Relaxed structures from a DFT study of interstitial H in a stack of amorphous Al2O3 between Pt(111) electrodes

They can include metastable forms and reference structures, such as a clean host or a free molecule. Learned potentials proposed many of the starting structures, and made any amorphous part.

A periodic cell (Al58HO87Pt75), relaxed in r2SCAN:
221
Lattice="10.0476 0 0 0.3865 10.0402 0 0.6893 0.0438 27.5804" pbc="T T T"
Pt 5.095 0.441 -0.002
Pt 5.832 3.058 0.038
Pt 8.692 3.837 0.016
Pt 6.639 5.782 0.046
Pt 10.19 9.192 0.048
Pt 7.875 1.112 0.104
Pt 0.506 1.785 0.128
Pt 3.12 2.48 0.116
Pt 1.291 4.472 0.058
Pt 2.042 7.172 0.051
Pt 4.692 7.827 0.161
Pt 8.197 5.359 2.231
Pt 7.434 2.689 2.319
Pt 5.461 4.661 2.28
Pt 6.23 7.356 2.307
Pt 8.926 8.045 2.263
Pt 6.964 10.04 2.277
Pt 9.349 0.662 2.396
Pt 4.719 2.011 2.374
Pt 10.14 3.346 2.38
Pt 2.774 3.996 2.425
Pt 0.828 6.029 2.351
Pt 3.509 6.663 2.383
Pt 1.601 8.705 2.385
Pt 4.275 9.386 2.397
Pt 2.013 1.333 2.452
Pt 7.006 4.201 4.548
Pt 7.753 6.894 4.489
Pt 6.253 1.542 4.626
Pt 8.995 2.224 4.619
Pt 4.309 3.556 4.646
Pt 9.694 4.912 4.572
Pt 2.332 5.611 4.619
Pt 5.045 6.25 4.559
Pt 10.429 7.613 4.59
Pt 5.838 8.932 4.586
Pt 8.53 9.588 4.552
Pt 0.834 0.24 4.688
Pt 3.528 0.906 4.705
Pt 3.103 8.287 4.671
Pt 1.625 2.908 4.771
Pt 6.567 5.814 6.724
Pt 7.794 1.138 6.846
Pt 8.542 3.771 6.805
Pt 3.857 5.167 6.824
Pt 9.256 6.514 6.787
Pt 7.369 8.537 6.788
Pt 5.067 0.468 6.942
Pt 5.825 3.108 6.885
Pt 1.169 4.53 6.904
Pt 1.89 7.191 6.905
Pt 4.673 7.857 6.852
Pt 10.094 9.219 6.864
Pt 0.516 1.835 7.036
Pt 2.716 9.836 7.028
Pt 3.187 2.438 7.118
Pt 8.081 5.384 8.995
Pt 6.215 7.38 9.032
Pt 8.899 8.176 9.04
Pt 5.4 4.732 9.063
Pt 3.485 6.805 9.11
Pt 9.213 0.815 9.179
Pt 7.282 2.74 9.219
Pt 9.949 3.46 9.225
Pt 2.68 4.169 9.198
Pt 0.729 6.172 9.177
Pt 4.261 9.484 9.2
Pt 6.585 0.092 9.253
Pt 1.562 8.931 9.317
Pt 1.87 1.587 9.546
Pt 4.603 2.115 9.456
O 6.578 7.261 11.077
Al 3.539 5.498 11.232
Al 9.267 4.652 11.339
Al 6.463 8.979 11.335
O 10.261 6.132 11.362
O 1.291 8.882 11.395
O 4.926 2.183 11.587
O 2.04 1.534 11.739
O 7.573 4.644 11.974
O 5.131 4.972 11.961
O 4.838 9.378 11.957
Al 6.384 3.24 12.051
Al 1.31 7.26 12.097
O 2.734 4.247 12.248
O 3.05 6.982 12.185
O 10.029 3.485 12.419
Al 6.554 6.143 12.414
Al 1.027 0.225 12.528
O 7.679 2.034 12.455
Al 3.911 1.003 12.578
O 7.591 9.142 12.699
Al 1.62 3.125 13.068
Al 4.061 8.183 13.125
Al 4.191 4.059 13.267
O 9.905 9.76 13.335
Al 7.086 0.696 13.438
O 5.468 7.116 13.51
Al 8.923 8.148 13.546
O 2.995 9.893 13.501
Al 9.012 2.562 13.575
O 8.026 6.561 13.578
O 5.726 3.359 13.816
O 0.706 7.429 13.781
O 5.43 0.797 13.958
O 0.712 1.708 14.02
O 3.322 2.313 13.952
O 3.9 5.196 14.544
O 1.477 4.094 14.736
O 8.096 1.348 14.821
O 8.764 3.84 14.77
Al 7.978 5.413 14.919
O 3.506 7.811 14.899
Al 2.218 0.949 15.02
Al 9.424 0.112 15.131
Al 5.072 2.176 15.061
Al 1.775 7.989 15.1
Al 4.962 6.612 15.18
O 8.704 8.672 15.271
O 1.443 9.647 15.525
O 6.4 5.455 15.729
Al 2.845 4.589 15.812
Al 10.193 4.183 15.917
O 3.951 0.822 16.03
O 9.288 5.799 16.063
O 5.937 8.051 16.061
O 4.036 3.336 16.442
O 6.319 2.731 16.461
Al 7.52 8.693 16.546
O 1.818 1.715 16.735
O 1.423 7.295 16.744
Al 4.996 9.384 16.749
Al 7.911 2.025 16.808
O 4.061 5.88 16.81
O 9.084 0.59 16.873
Al 5.513 4.415 16.885
O 1.565 4.532 17.128
O 9.45 3.05 17.211
Al 9.818 6.918 17.253
Al 3.399 1.974 17.485
O 6.635 9.967 17.461
Al 10.384 1.49 17.576
Al 2.97 6.984 17.619
O 3.773 8.572 17.747
O 8.582 8.064 17.832
H 9.46 4.886 18.181
O 5.813 4.813 18.641
O 9.617 5.746 18.614
O 4.195 0.753 18.67
O 7.612 1.96 18.696
Al 1.876 4.358 18.857
Al 6.13 0.955 19.037
O 3.019 2.959 18.994
O 2.445 6.061 19.041
O 10.419 1.218 19.312
Al 8.087 8.462 19.508
Al 3.886 9.177 19.467
Al 9.115 2.527 19.819
Al 5.729 6.237 19.836
O 7.382 6.863 19.866
O 4.498 7.458 19.946
O 2.16 8.666 19.905
Al 6.346 3.734 19.991
O 10.653 3.781 20.015
O 5.458 2.266 20.208
O 8.078 4.017 20.152
Al 8.732 5.642 20.171
O 6.999 9.721 20.216
Al 3.684 1.95 20.417
O 9.393 9.129 20.4
Al 0.91 9.854 20.484
Al 2.726 6.969 20.571
O 3.612 0.174 20.984
O 5.787 5.025 21.162
O 8.673 1.628 21.283
O 9.58 6.331 21.432
O 2.326 5.469 21.489
Al 7.739 0.117 21.667
O 2.688 2.72 21.702
Al 1.331 3.982 21.673
O 1.129 0.065 22.155
O 3.119 7.63 22.203
Al 3.145 9.367 22.314
O 10.042 3.452 22.741
Al 8.933 7.081 22.833
O 8.665 8.884 22.822
Al 8.524 2.404 22.912
Al 6.173 5.197 22.908
O 7.053 1.176 23.078
Al 2.92 6.023 23.133
O 7.159 6.714 23.149
O 7.449 3.953 23.334
Al 3.099 2.84 23.464
O 4.748 2.679 23.584
O 2.184 4.398 23.695
O 4.627 5.599 23.726
Al 1.085 0.511 23.988
O 9.378 1.198 24.033
O 3.308 9.857 23.984
O 9.915 6.617 24.157
Al 5.973 1.803 24.382
O 1.773 2.099 24.416
Al 10.785 3.574 24.379
Al 9.08 9.621 24.408
O 2.589 6.82 24.714
Al 6.897 7.399 24.819
O 10.778 9.112 24.8
O 5.185 7.864 25.028
Al 7.783 4.229 25.11
Al 0.97 7.368 25.26
Al 4.401 9.484 25.349
O 5.393 0.503 25.388
O 9.462 3.885 25.432
Al 4.195 6.367 25.392
O 7.977 8.659 25.374
O 7.119 5.797 25.526
O 6.797 2.861 25.56
Pt 4.57 5.191 27.504
Pt 10.157 6.575 27.508
Pt 8.171 8.54 27.541
Pt 3.463 9.893 27.568

A periodic cell (Al58HO87Pt75), relaxed in r2SCAN:
221
Lattice="10.0476 0 0 0.3865 10.0402 0 0.6893 0.0438 27.5804" pbc="T T T"
Pt 5.083 0.499 0.002
Pt 8.693 3.882 0.037
Pt 10.191 9.249 0.027
Pt 7.876 1.174 0.095
Pt 0.517 1.838 0.115
Pt 3.124 2.532 0.126
Pt 5.83 3.118 0.055
Pt 1.294 4.53 0.085
Pt 6.641 5.847 0.077
Pt 2.035 7.222 0.1
Pt 4.689 7.889 0.179
Pt 6.581 0.039 2.269
Pt 7.441 2.725 2.309
Pt 5.468 4.705 2.294
Pt 8.203 5.4 2.252
Pt 6.237 7.403 2.323
Pt 8.935 8.088 2.26
Pt 9.357 0.693 2.373
Pt 4.722 2.048 2.377
Pt 10.147 3.376 2.377
Pt 2.782 4.038 2.435
Pt 0.83 6.063 2.384
Pt 3.516 6.706 2.412
Pt 1.603 8.745 2.405
Pt 4.28 9.422 2.428
Pt 2.023 1.368 2.451
Pt 7.024 4.213 4.539
Pt 7.774 6.915 4.498
Pt 8.553 9.594 4.537
Pt 6.261 1.546 4.607
Pt 9.003 2.225 4.59
Pt 4.328 3.584 4.639
Pt 9.711 4.915 4.586
Pt 2.347 5.631 4.648
Pt 5.063 6.28 4.577
Pt 10.453 7.621 4.611
Pt 5.851 8.95 4.615
Pt 0.866 0.252 4.683
Pt 3.55 0.919 4.726
Pt 3.12 8.304 4.715
Pt 1.636 2.93 4.75
Pt 6.606 5.786 6.721
Pt 7.822 1.094 6.803
Pt 8.586 3.738 6.788
Pt 3.893 5.142 6.833
Pt 9.297 6.478 6.795
Pt 7.401 8.5 6.79
Pt 5.862 3.083 6.851
Pt 1.21 4.505 6.927
Pt 1.932 7.175 6.95
Pt 4.696 7.836 6.895
Pt 10.138 9.185 6.855
Pt 5.079 0.448 6.987
Pt 0.533 1.8 6.99
Pt 3.2 2.43 7.06
Pt 2.775 9.82 7.101
Pt 8.14 5.288 8.995
Pt 6.271 7.266 9.024
Pt 8.947 8.086 9.033
Pt 9.284 0.725 9.147
Pt 7.371 2.644 9.139
Pt 5.458 4.633 9.061
Pt 3.546 6.668 9.128
Pt 10.03 3.367 9.232
Pt 2.734 4.049 9.216
Pt 0.778 6.062 9.198
Pt 7.037 10.033 9.2
Pt 1.594 8.792 9.324
Pt 4.292 9.359 9.334
Pt 4.701 2.016 9.384
Pt 1.963 1.439 9.486
O 6.571 7.134 11.051
Al 3.552 5.425 11.303
O 10.295 6.097 11.311
Al 6.464 8.849 11.281
O 4.947 2.15 11.449
Al 9.271 4.638 11.356
O 1.31 8.813 11.354
O 2.16 1.323 11.534
O 4.785 9.289 11.713
O 7.572 4.631 11.923
Al 6.355 3.247 12.027
O 5.142 4.892 11.992
O 3.05 6.935 12.137
Al 1.311 7.216 12.13
O 7.687 2.05 12.224
O 2.73 4.174 12.265
Al 3.912 0.957 12.449
Al 1.069 0.195 12.509
O 10.041 3.525 12.461
Al 6.555 6.104 12.476
O 7.657 9.062 12.548
Al 4.03 8.163 13.105
Al 7.114 0.657 13.187
Al 1.596 3.214 13.251
Al 4.192 3.956 13.336
O 9.986 9.626 13.267
O 3.068 9.858 13.422
Al 8.961 2.552 13.526
O 5.465 7.141 13.488
Al 8.937 8.089 13.547
O 8.034 6.487 13.6
O 5.423 0.693 13.662
O 5.758 3.235 13.773
O 0.685 7.314 13.79
O 0.807 1.65 13.863
O 3.362 2.277 13.894
O 8.138 1.259 14.473
O 3.921 5.159 14.517
O 1.52 4.073 14.83
O 3.429 7.767 14.791
O 8.791 3.75 14.857
Al 2.29 0.854 15.015
Al 5.13 1.936 14.959
Al 8.007 5.361 14.997
Al 9.371 0.113 15.065
Al 1.727 7.938 15.127
Al 4.912 6.618 15.209
O 8.634 8.7 15.206
O 1.408 9.632 15.458
O 6.361 5.417 15.66
O 4.018 0.722 15.905
Al 2.966 4.65 15.916
Al 10.24 4.184 16.047
O 9.312 5.775 16.109
O 5.887 8.113 16.077
O 6.293 2.284 16.32
O 4.149 3.378 16.538
Al 7.533 8.592 16.551
O 9.022 0.787 16.724
O 1.882 1.647 16.7
O 3.959 6.03 16.726
O 1.4 7.327 16.778
Al 5.863 4.168 16.889
Al 7.934 2.32 17.01
Al 5.025 9.44 16.951
O 1.629 4.596 17.134
H 7.5 4.004 17.291
O 9.625 3.063 17.409
Al 9.874 6.799 17.389
Al 3.386 2.091 17.542
Al 10.42 1.453 17.55
Al 2.921 7.012 17.666
O 8.673 8.014 17.776
O 3.687 8.614 17.785
O 6.752 9.618 17.85
O 4.289 0.723 18.493
O 5.675 4.839 18.647
O 7.551 1.944 18.778
O 9.97 5.796 18.794
Al 1.464 4.603 18.871
O 2.85 2.922 19.045
O 2.521 6.071 19.116
Al 6.065 0.975 19.154
O 10.353 1.166 19.286
Al 7.905 8.614 19.327
Al 3.825 9.231 19.474
O 7.34 6.93 19.724
Al 9.086 2.581 19.801
Al 5.686 6.297 19.769
Al 6.282 3.81 19.991
Al 8.736 5.71 20.037
O 4.487 7.556 19.996
O 2.115 8.683 19.991
O 10.576 3.712 20.134
O 8.018 4.078 20.108
O 5.346 2.349 20.227
O 9.252 9.177 20.348
O 6.883 9.79 20.386
Al 3.555 2.131 20.492
Al 10.855 9.849 20.465
Al 2.726 7.003 20.617
O 3.494 0.32 20.918
O 5.744 5.123 21.164
O 8.641 1.685 21.309
O 9.418 6.239 21.488
Al 7.737 0.124 21.644
O 2.189 5.565 21.607
Al 1.23 4.053 21.709
O 2.637 2.858 21.835
O 1.043 0.104 22.166
O 3.123 7.694 22.254
Al 3.076 9.441 22.256
Al 8.891 7.118 22.828
O 8.681 8.928 22.841
Al 8.512 2.456 22.921
O 10.017 3.528 22.854
Al 6.144 5.291 22.881
O 7.078 1.192 23.184
Al 2.862 6.106 23.194
O 7.118 6.792 23.21
O 7.397 4.017 23.357
Al 3.077 2.957 23.57
O 4.721 2.731 23.674
O 4.604 5.673 23.759
O 2.188 4.503 23.906
O 3.289 9.93 23.946
Al 1.061 0.59 23.98
O 9.38 1.292 24.079
O 9.882 6.698 24.183
Al 5.973 1.864 24.42
Al 9.035 9.728 24.39
O 1.76 2.156 24.5
Al 10.77 3.634 24.462
O 2.585 6.948 24.786
Al 6.896 7.473 24.851
O 10.745 9.212 24.853
Al 7.758 4.31 25.096
O 5.183 7.933 25.116
Al 0.937 7.47 25.251
Al 4.361 9.557 25.311
O 5.362 0.572 25.446
Al 4.193 6.421 25.398
O 7.965 8.749 25.408
O 9.43 3.978 25.505
O 6.793 2.939 25.605
O 7.128 5.876 25.589
Pt 4.57 5.255 27.53
Pt 10.153 6.632 27.532
Pt 8.171 8.612 27.539
Pt 3.459 9.937 27.575

A periodic cell (Al58HO87Pt75), relaxed in r2SCAN:
221
Lattice="10.0476 0 0 0.3865 10.0402 0 0.6893 0.0438 27.5804" pbc="T T T"
Pt 5.859 3.046 0.026
Pt 8.723 3.827 0.023
Pt 7.905 1.11 0.105
Pt 0.537 1.781 0.128
Pt 3.15 2.476 0.108
Pt 1.32 4.471 0.067
Pt 6.664 5.768 0.06
Pt 2.067 7.17 0.061
Pt 10.221 9.19 0.056
Pt 4.719 7.826 0.166
Pt 8.213 5.359 2.245
Pt 6.595 0.003 2.276
Pt 7.449 2.693 2.319
Pt 5.479 4.664 2.289
Pt 6.249 7.357 2.318
Pt 8.944 8.046 2.274
Pt 9.364 0.664 2.397
Pt 2.029 1.334 2.444
Pt 4.738 2.016 2.361
Pt 10.154 3.348 2.385
Pt 2.791 3.997 2.424
Pt 0.846 6.029 2.366
Pt 3.529 6.664 2.39
Pt 1.621 8.707 2.388
Pt 4.295 9.387 2.395
Pt 7.769 6.898 4.505
Pt 6.261 1.547 4.62
Pt 8.998 2.223 4.62
Pt 4.323 3.563 4.644
Pt 7.017 4.207 4.559
Pt 9.701 4.912 4.587
Pt 2.345 5.613 4.625
Pt 5.059 6.257 4.572
Pt 10.444 7.614 4.597
Pt 5.849 8.937 4.592
Pt 8.539 9.59 4.557
Pt 0.842 0.242 4.685
Pt 3.538 0.909 4.687
Pt 3.115 8.29 4.677
Pt 1.625 2.916 4.755
Pt 6.582 5.81 6.746
Pt 7.793 1.133 6.841
Pt 8.548 3.771 6.818
Pt 3.871 5.167 6.836
Pt 9.271 6.504 6.804
Pt 7.373 8.526 6.794
Pt 5.054 0.471 6.933
Pt 5.834 3.111 6.889
Pt 1.18 4.532 6.911
Pt 1.907 7.193 6.913
Pt 4.675 7.851 6.862
Pt 10.1 9.21 6.867
Pt 0.509 1.836 7.025
Pt 2.718 9.845 7.021
Pt 3.175 2.457 7.059
Pt 8.1 5.371 9.043
Pt 6.218 7.34 9.046
Pt 8.902 8.153 9.045
Pt 5.41 4.705 9.095
Pt 3.491 6.773 9.133
Pt 6.573 0.066 9.21
Pt 9.211 0.791 9.168
Pt 7.281 2.719 9.211
Pt 9.965 3.447 9.229
Pt 2.682 4.147 9.21
Pt 0.749 6.167 9.194
Pt 4.257 9.448 9.195
Pt 1.566 8.904 9.32
Pt 4.562 2.087 9.393
Pt 1.849 1.563 9.515
O 6.536 7.246 11.106
Al 9.241 4.759 11.288
Al 3.434 5.528 11.278
Al 6.381 8.97 11.293
O 10.264 6.189 11.434
O 1.361 8.902 11.391
O 4.732 2.246 11.514
O 2.031 1.569 11.751
Al 6.118 3.395 11.805
O 4.768 9.398 11.935
O 7.391 2.171 12.048
O 5.069 5.004 11.964
O 7.571 4.66 12.185
Al 1.276 7.326 12.196
O 2.643 4.261 12.287
O 3.005 6.998 12.261
O 9.879 3.506 12.403
Al 1.062 0.268 12.511
Al 6.518 6.215 12.503
Al 3.863 1.044 12.571
O 7.583 9.262 12.561
Al 1.453 3.151 13.096
Al 6.992 0.855 13.164
Al 3.997 8.239 13.168
O 9.945 9.837 13.219
Al 8.361 3.14 13.297
Al 4.104 4.067 13.313
O 5.404 7.175 13.545
O 7.977 6.774 13.619
Al 8.879 8.363 13.567
O 2.981 9.902 13.567
O 5.704 3.406 13.76
O 5.383 0.85 13.86
O 0.686 7.574 13.876
O 3.343 2.372 13.997
O 0.835 1.66 14.1
O 8.049 1.659 14.335
O 3.86 5.252 14.559
O 1.404 4.157 14.698
Al 9.41 0.606 14.824
O 8.68 4.109 14.753
Al 2.294 1.072 15.04
Al 5.107 2.211 15.024
Al 7.95 5.685 14.998
O 3.451 7.885 14.972
Al 4.914 6.69 15.224
Al 1.719 8.126 15.22
O 8.624 9.104 15.185
O 6.365 5.559 15.745
Al 2.795 4.606 15.789
O 1.351 9.791 15.788
Al 10.129 4.406 15.855
O 3.988 0.888 16.042
O 9.311 6.069 16.048
O 5.964 8.14 16.051
O 6.31 2.821 16.442
O 4.02 3.414 16.453
Al 7.546 8.849 16.506
O 9.1 1.171 16.563
O 1.841 1.822 16.767
O 4.095 5.954 16.831
Al 5.011 9.443 16.766
Al 5.462 4.516 16.892
O 1.448 7.408 16.857
Al 7.901 2.371 16.997
O 1.526 4.62 17.064
Al 0.563 0.793 17.327
O 9.15 3.644 17.309
Al 9.872 6.946 17.422
Al 3.406 2.077 17.524
O 6.616 10.029 17.502
Al 3.001 7.025 17.669
O 8.658 8.24 17.787
O 3.785 8.639 17.765
H 9.11 4.441 17.896
O 5.842 4.828 18.647
O 4.171 0.826 18.713
O 7.652 1.953 18.73
O 9.791 5.824 18.716
Al 1.755 4.411 18.806
O 3.015 3.054 19.006
Al 6.136 0.972 19.07
O 10.418 0.96 19.099
O 2.517 6.032 19.054
Al 8.114 8.466 19.485
Al 3.91 9.191 19.494
Al 9.185 2.471 19.763
Al 5.773 6.258 19.825
O 7.427 6.866 19.805
O 4.537 7.473 19.932
O 2.194 8.622 19.92
O 10.667 3.636 19.999
Al 6.381 3.767 20.018
O 8.12 3.991 20.139
Al 8.809 5.632 20.122
O 5.486 2.297 20.212
O 7.048 9.735 20.217
Al 3.694 1.979 20.387
O 9.413 9.037 20.454
Al 0.922 9.788 20.48
Al 2.765 6.933 20.578
O 3.641 0.177 20.999
O 8.817 1.557 21.247
O 5.822 5.061 21.168
O 2.297 5.454 21.511
O 9.541 6.201 21.517
Al 1.337 3.94 21.641
Al 7.805 0.082 21.664
O 2.71 2.709 21.709
O 1.545 10.063 22.149
O 3.175 7.597 22.206
Al 3.183 9.339 22.311
O 10.088 3.425 22.755
Al 8.581 2.383 22.872
Al 6.205 5.201 22.914
Al 8.94 7.05 22.86
O 8.683 8.864 22.858
O 7.095 1.21 23.004
Al 2.936 5.995 23.143
O 7.167 6.719 23.187
O 7.488 3.951 23.325
Al 3.132 2.828 23.466
O 4.783 2.679 23.578
O 2.235 4.382 23.75
O 4.655 5.589 23.736
Al 1.119 0.491 23.976
O 9.403 1.171 24.025
O 3.343 9.834 23.98
O 9.915 6.63 24.209
Al 6.025 1.806 24.346
O 1.808 2.072 24.417
Al 0.781 3.552 24.389
Al 9.129 9.591 24.432
O 2.615 6.814 24.72
O 10.825 9.105 24.826
Al 6.932 7.389 24.852
Al 7.829 4.22 25.094
O 5.219 7.853 25.068
Al 1.007 7.361 25.279
Al 4.445 9.489 25.34
O 5.448 0.496 25.352
O 9.505 3.877 25.442
Al 4.22 6.353 25.39
O 8.01 8.654 25.409
O 6.839 2.854 25.55
O 7.164 5.781 25.55
Pt 4.598 5.189 27.51
Pt 10.183 6.569 27.533
Pt 5.818 0.482 27.563
Pt 8.199 8.536 27.556
Pt 3.498 9.891 27.562

A periodic cell (Al58HO87Pt75), relaxed in r2SCAN:
221
Lattice="10.0476 0 0 0.3865 10.0402 0 0.6893 0.0438 27.5804" pbc="T T T"
Pt 5.851 3.047 0.029
Pt 8.718 3.828 0.029
Pt 10.22 9.193 0.046
Pt 7.901 1.112 0.103
Pt 0.537 1.781 0.125
Pt 3.147 2.477 0.102
Pt 1.318 4.472 0.068
Pt 6.658 5.774 0.06
Pt 2.063 7.169 0.063
Pt 4.713 7.829 0.157
Pt 8.213 5.364 2.245
Pt 6.594 0.004 2.268
Pt 7.45 2.694 2.319
Pt 5.481 4.666 2.287
Pt 6.251 7.36 2.311
Pt 8.946 8.051 2.266
Pt 9.365 0.667 2.394
Pt 2.031 1.335 2.438
Pt 4.739 2.016 2.358
Pt 10.154 3.35 2.383
Pt 2.794 3.999 2.417
Pt 0.846 6.032 2.362
Pt 3.532 6.666 2.385
Pt 1.622 8.711 2.38
Pt 4.295 9.388 2.387
Pt 7.772 6.902 4.5
Pt 6.265 1.547 4.618
Pt 9.002 2.224 4.621
Pt 4.325 3.564 4.635
Pt 7.021 4.209 4.556
Pt 9.705 4.915 4.581
Pt 2.349 5.615 4.618
Pt 5.063 6.26 4.567
Pt 10.447 7.617 4.591
Pt 5.853 8.939 4.586
Pt 8.543 9.591 4.552
Pt 0.845 0.243 4.679
Pt 3.542 0.91 4.679
Pt 3.119 8.291 4.671
Pt 1.627 2.918 4.75
Pt 6.587 5.811 6.741
Pt 7.794 1.137 6.843
Pt 8.552 3.773 6.816
Pt 3.874 5.167 6.83
Pt 9.273 6.507 6.799
Pt 7.376 8.529 6.79
Pt 5.058 0.471 6.928
Pt 5.838 3.113 6.881
Pt 1.182 4.532 6.905
Pt 1.911 7.195 6.902
Pt 4.68 7.85 6.857
Pt 10.103 9.214 6.864
Pt 0.513 1.838 7.025
Pt 3.18 2.458 7.048
Pt 2.722 9.847 7.014
Pt 8.102 5.373 9.04
Pt 6.218 7.338 9.046
Pt 8.903 8.155 9.04
Pt 5.407 4.704 9.088
Pt 3.491 6.774 9.126
Pt 6.575 0.065 9.214
Pt 9.207 0.794 9.168
Pt 7.275 2.726 9.219
Pt 9.962 3.447 9.235
Pt 2.68 4.146 9.204
Pt 0.752 6.169 9.179
Pt 4.259 9.443 9.188
Pt 1.565 8.908 9.313
Pt 4.559 2.078 9.376
Pt 1.842 1.565 9.509
O 6.553 7.229 11.111
Al 9.273 4.761 11.272
Al 3.44 5.518 11.265
Al 6.379 8.953 11.29
O 10.266 6.201 11.435
O 1.365 8.908 11.392
O 4.739 2.217 11.497
O 2.032 1.576 11.757
Al 6.127 3.354 11.769
O 5.087 4.995 11.945
O 4.765 9.379 11.934
O 7.42 2.13 12.074
O 7.594 4.632 12.199
O 3.012 6.987 12.248
Al 1.288 7.331 12.185
O 2.658 4.261 12.294
Al 1.062 0.274 12.507
O 9.898 3.547 12.457
Al 6.516 6.197 12.507
Al 3.864 1.026 12.561
O 7.578 9.237 12.568
Al 1.483 3.149 13.122
Al 7.002 0.825 13.186
Al 8.35 3.167 13.243
Al 4 8.221 13.172
O 9.911 9.878 13.194
Al 4.132 4.068 13.299
O 8.001 6.738 13.62
O 5.422 7.171 13.558
Al 8.887 8.349 13.552
O 2.979 9.899 13.566
O 5.723 3.379 13.721
O 5.388 0.841 13.845
O 0.673 7.604 13.858
O 3.348 2.375 13.994
O 0.843 1.658 14.114
O 8.038 1.694 14.402
O 3.914 5.224 14.566
O 1.419 4.179 14.722
Al 9.457 0.552 14.834
O 8.601 4.002 14.867
O 3.424 7.84 14.933
Al 5.067 2.195 15.005
Al 7.958 5.693 15.021
Al 2.304 1.047 15.052
Al 1.716 8.105 15.226
O 8.612 9.109 15.163
Al 4.921 6.72 15.251
Al 2.85 4.616 15.814
O 6.386 5.582 15.763
O 1.319 9.771 15.783
Al 10.215 4.437 15.936
O 3.99 0.874 16.015
O 9.351 6.056 16.023
Al 8.032 2.607 16.128
O 5.926 8.187 16.093
O 6.316 2.835 16.322
O 9.1 1.235 16.508
O 4.024 3.39 16.487
Al 7.536 8.869 16.503
O 1.844 1.795 16.765
O 4.082 5.933 16.823
Al 5.49 4.48 16.878
O 1.449 7.375 16.851
Al 5.03 9.516 16.917
O 1.577 4.601 17.094
Al 0.515 0.838 17.335
O 9.153 3.611 17.257
Al 9.867 6.952 17.426
Al 3.404 2.041 17.538
O 6.699 10.044 17.533
Al 2.991 6.988 17.691
H 8.98 4.388 17.83
O 8.655 8.233 17.766
O 3.757 8.592 17.768
O 4.221 0.711 18.583
O 5.892 4.782 18.604
O 9.79 5.829 18.704
Al 1.764 4.372 18.835
O 7.488 2.161 18.942
O 2.984 2.972 19.032
Al 6.136 1.002 19.086
O 10.365 0.957 19.09
O 2.519 5.993 19.079
Al 8.075 8.483 19.465
Al 3.895 9.157 19.491
Al 9.12 2.505 19.764
Al 5.781 6.177 19.82
O 7.415 6.874 19.799
Al 6.51 3.602 19.878
O 4.538 7.426 19.934
O 2.177 8.603 19.937
O 10.673 3.621 20.007
Al 8.824 5.688 20.128
O 5.379 2.287 20.233
O 8.183 4.064 20.244
O 7.026 9.742 20.233
O 9.385 9.043 20.437
Al 3.649 2.023 20.484
Al 0.895 9.791 20.474
Al 2.765 6.913 20.596
O 3.586 0.201 20.958
O 5.845 4.972 21.123
O 8.846 1.555 21.269
O 2.295 5.442 21.549
O 9.613 6.265 21.496
Al 1.292 3.956 21.648
Al 7.804 0.087 21.654
O 2.658 2.732 21.78
O 3.173 7.601 22.215
O 1.521 10.065 22.151
Al 3.156 9.346 22.293
O 10.079 3.458 22.794
Al 6.212 5.171 22.848
Al 8.968 7.06 22.849
Al 8.58 2.388 22.874
O 8.685 8.869 22.86
O 7.093 1.207 23.011
Al 2.941 6 23.161
O 7.195 6.688 23.166
O 7.48 3.932 23.337
Al 3.112 2.858 23.525
O 4.759 2.662 23.601
O 4.674 5.587 23.716
O 2.242 4.413 23.843
Al 1.111 0.51 23.975
O 9.397 1.183 24.041
O 3.344 9.853 23.961
O 9.936 6.635 24.209
Al 6.025 1.807 24.346
Al 0.771 3.578 24.424
Al 9.126 9.6 24.428
O 1.787 2.085 24.457
O 2.648 6.846 24.736
Al 6.947 7.382 24.817
O 10.827 9.119 24.832
Al 7.808 4.224 25.09
O 5.238 7.857 25.051
Al 1.025 7.377 25.274
Al 4.447 9.487 25.314
O 5.452 0.495 25.362
Al 4.258 6.348 25.37
O 8.015 8.647 25.404
O 9.483 3.892 25.469
O 6.826 2.858 25.563
O 7.162 5.791 25.557
Pt 4.594 5.194 27.503
Pt 10.18 6.572 27.53
Pt 8.195 8.537 27.545
Pt 3.498 9.89 27.546
Pt 5.813 0.482 27.553
